Relaxed structures from a DFT study of a free-standing (001) film of 6 cation layers cut from antipolar orthorhombic (Pbca) HfO2; indexed on a 10.0 × 5.2 × 5.0 Å cell, with 2 H2O taken up on each face per 52 Å² cell

They can include metastable forms, forms that only their symmetry keeps from distorting, and reference structures, such as a clean host or a free molecule. Many lattices were held, and may come from another functional. Learned potentials proposed many of the starting structures, and made any amorphous part.

A film (8 H, 24 Hf and 52 O atoms), relaxed in r2SCAN+rVV10:
84
Lattice="5.2154 0 0 0 9.9764 0 0 0 32.4" pbc="T T F"
H 1.565 5.346 6.991
H 4.171 9.645 6.992
O 4.76 0.401 7.175
H 1.959 1.602 7.164
H 4.568 3.414 7.165
O 2.151 4.611 7.174
O 1.749 1.867 8.064
O 4.357 3.148 8.064
Hf 5.021 1.287 8.906
Hf 2.413 3.727 8.906
O 1.132 5.07 9.866
O 3.644 5.098 9.947
O 1.036 9.894 9.948
O 3.74 9.922 9.866
O 1.09 2.524 10.326
O 3.697 2.492 10.326
Hf 2.404 1.003 11.046
Hf 5.011 4.012 11.045
Hf 2.377 6.09 11.215
Hf 4.985 8.901 11.214
O 0.584 7.102 11.743
O 3.192 7.889 11.743
O 3.957 0.261 12.422
O 1.349 4.752 12.421
O 3.838 5.231 12.451
O 1.23 9.76 12.451
O 1.952 2.096 12.998
O 4.559 2.917 12.997
Hf 0.187 1.221 13.702
Hf 2.795 3.792 13.702
Hf 0.165 6.153 13.655
Hf 2.773 8.837 13.655
O 1.945 7.088 14.283
O 4.552 7.9 14.284
O 3.849 0.244 14.928
O 1.241 4.769 14.928
O 3.971 5.23 14.955
O 1.363 9.759 14.955
O 0.662 2.118 15.578
O 3.269 2.895 15.578
Hf 2.425 1.145 16.233
Hf 5.033 3.867 16.233
Hf 2.425 6.133 16.167
Hf 5.033 8.855 16.167
O 0.662 7.106 16.822
O 3.269 7.883 16.821
O 3.971 0.241 17.444
O 1.363 4.77 17.444
O 3.849 5.231 17.472
O 1.242 9.757 17.472
O 1.945 2.099 18.117
O 4.552 2.912 18.116
Hf 0.166 1.164 18.744
Hf 2.773 3.848 18.745
Hf 0.187 6.209 18.698
Hf 2.795 8.779 18.698
O 1.952 7.083 19.401
O 4.559 7.904 19.402
O 3.838 0.241 19.948
O 1.23 4.77 19.949
O 3.957 5.248 19.978
O 1.349 9.739 19.978
O 0.584 2.112 20.656
O 3.192 2.9 20.657
Hf 2.377 1.1 21.184
Hf 4.985 3.911 21.185
Hf 2.404 5.989 21.354
Hf 5.012 8.998 21.354
O 1.09 7.51 22.073
O 3.698 7.478 22.073
O 1.133 0.08 22.533
O 3.644 0.108 22.452
O 1.036 4.904 22.452
O 3.74 4.932 22.534
Hf 5.022 6.275 23.493
Hf 2.414 8.714 23.493
O 1.751 6.853 24.334
O 4.359 8.137 24.332
O 4.759 5.391 25.226
H 1.962 6.588 25.234
H 4.573 8.406 25.231
O 2.15 9.598 25.225
H 1.572 0.363 25.405
H 4.175 4.655 25.409

A film (8 H, 24 Hf and 52 O atoms), relaxed in r2SCAN+rVV10:
84
Lattice="5.2154 0 0 0 9.9764 0 0 0 33.1" pbc="T T F"
H 1.565 5.334 7.011
H 4.177 9.625 7.012
O 4.756 0.39 7.192
H 1.962 1.585 7.183
H 4.568 3.401 7.181
O 2.15 4.598 7.192
O 1.75 1.853 8.082
O 4.357 3.135 8.081
Hf 5.021 1.274 8.924
Hf 2.414 3.714 8.923
O 1.132 5.056 9.883
O 3.74 9.908 9.883
O 3.644 5.084 9.964
O 1.036 9.881 9.964
O 1.09 2.51 10.344
O 3.698 2.478 10.343
Hf 2.404 0.989 11.063
Hf 5.012 3.999 11.063
Hf 2.377 6.077 11.232
Hf 4.985 8.888 11.232
O 0.584 7.088 11.76
O 3.192 7.876 11.759
O 3.957 0.248 12.438
O 1.35 4.739 12.438
O 3.838 5.218 12.467
O 1.231 9.747 12.467
O 1.953 2.082 13.017
O 4.56 2.905 13.016
Hf 0.188 1.208 13.719
Hf 2.796 3.779 13.719
Hf 0.166 6.14 13.672
Hf 2.774 8.824 13.672
O 1.946 7.075 14.298
O 4.554 7.889 14.299
O 3.85 0.231 14.944
O 1.242 4.756 14.944
O 3.972 5.217 14.971
O 1.364 9.746 14.972
O 0.662 2.105 15.596
O 3.269 2.883 15.596
Hf 2.426 1.132 16.25
Hf 5.033 3.855 16.25
Hf 2.425 6.121 16.183
Hf 5.033 8.842 16.183
O 0.661 7.092 16.836
O 3.268 7.871 16.836
O 3.971 0.229 17.461
O 1.364 4.758 17.461
O 3.85 5.219 17.487
O 1.242 9.744 17.487
O 1.946 2.086 18.136
O 4.553 2.9 18.134
Hf 0.187 6.198 18.713
Hf 2.795 8.766 18.714
Hf 0.166 1.15 18.76
Hf 2.774 3.837 18.76
O 1.954 7.069 19.415
O 4.562 7.896 19.411
O 3.837 0.229 19.967
O 1.23 4.759 19.967
O 3.957 5.236 19.991
O 1.348 9.726 19.994
O 0.582 2.097 20.674
O 3.191 2.891 20.675
Hf 2.377 1.091 21.197
Hf 4.987 3.898 21.2
Hf 2.406 5.975 21.37
Hf 5.009 8.993 21.374
O 1.075 7.489 22.084
O 3.688 7.476 22.069
O 1.142 0.061 22.545
O 3.643 0.11 22.476
O 1.046 4.875 22.475
O 3.753 4.935 22.54
Hf 5.042 6.267 23.487
Hf 2.426 8.699 23.502
O 1.813 6.809 24.317
O 4.419 8.165 24.289
H 2.268 6.345 25.029
H 4.722 8.531 25.126
O 4.603 5.441 25.215
O 2.086 9.54 25.247
H 1.784 0.46 25.396
H 4.955 5.607 26.089

A film (8 H, 24 Hf and 52 O atoms), relaxed in r2SCAN+rVV10:
84
Lattice="5.2154 0 0 0 9.9764 0 0 0 33.1" pbc="T T F"
H 4.937 0.644 7.012
H 2.327 4.341 7.013
O 4.573 0.48 7.882
O 1.965 4.513 7.882
H 2.318 1.28 8.144
H 4.926 3.715 8.146
O 1.841 1.786 8.813
O 4.448 3.209 8.814
Hf 5.046 1.287 9.614
Hf 2.439 3.707 9.614
O 1.146 5.039 10.557
O 3.648 5.108 10.623
O 1.04 9.862 10.622
O 3.754 9.932 10.557
O 1.071 2.5 11.021
O 3.678 2.493 11.021
Hf 2.401 0.984 11.725
Hf 5.009 4.009 11.724
Hf 2.375 6.083 11.898
Hf 4.982 8.886 11.897
O 0.578 7.085 12.422
O 3.186 7.884 12.421
O 3.953 0.25 13.106
O 1.345 4.742 13.106
O 3.833 5.22 13.13
O 1.225 9.748 13.13
O 1.95 2.082 13.683
O 4.558 2.909 13.683
Hf 0.163 6.14 14.338
Hf 2.771 8.828 14.338
Hf 0.183 1.213 14.383
Hf 2.791 3.779 14.383
O 1.942 7.077 14.962
O 4.55 7.89 14.962
O 3.846 0.233 15.611
O 1.239 4.758 15.611
O 3.968 5.219 15.636
O 1.36 9.749 15.636
O 0.658 2.106 16.261
O 3.265 2.885 16.261
Hf 2.422 6.122 16.848
Hf 5.03 8.845 16.847
Hf 2.422 1.134 16.914
Hf 5.029 3.856 16.914
O 0.658 7.095 17.502
O 3.266 7.872 17.501
O 3.968 0.231 18.126
O 1.36 4.76 18.126
O 3.846 5.221 18.153
O 1.239 9.746 18.153
O 1.942 2.088 18.799
O 4.55 2.902 18.798
Hf 0.162 1.153 19.425
Hf 2.77 3.837 19.426
Hf 0.184 6.198 19.378
Hf 2.792 8.769 19.378
O 1.949 7.072 20.08
O 4.557 7.894 20.081
O 3.835 0.231 20.629
O 1.227 4.76 20.63
O 3.954 5.238 20.659
O 1.346 9.728 20.659
O 0.58 2.101 21.337
O 3.188 2.889 21.338
Hf 2.373 1.09 21.865
Hf 4.981 3.901 21.866
Hf 2.4 5.979 22.034
Hf 5.008 8.988 22.034
O 1.086 7.499 22.753
O 3.693 7.468 22.753
O 3.64 0.097 23.132
O 1.032 4.893 23.133
O 1.128 0.069 23.213
O 3.736 4.921 23.214
Hf 5.017 6.264 24.173
Hf 2.41 8.703 24.173
O 1.746 6.843 25.015
O 4.353 8.125 25.014
O 4.757 5.378 25.905
H 1.956 6.578 25.915
H 4.566 8.393 25.913
O 2.146 9.589 25.904
H 1.566 0.353 26.084
H 4.168 4.645 26.088
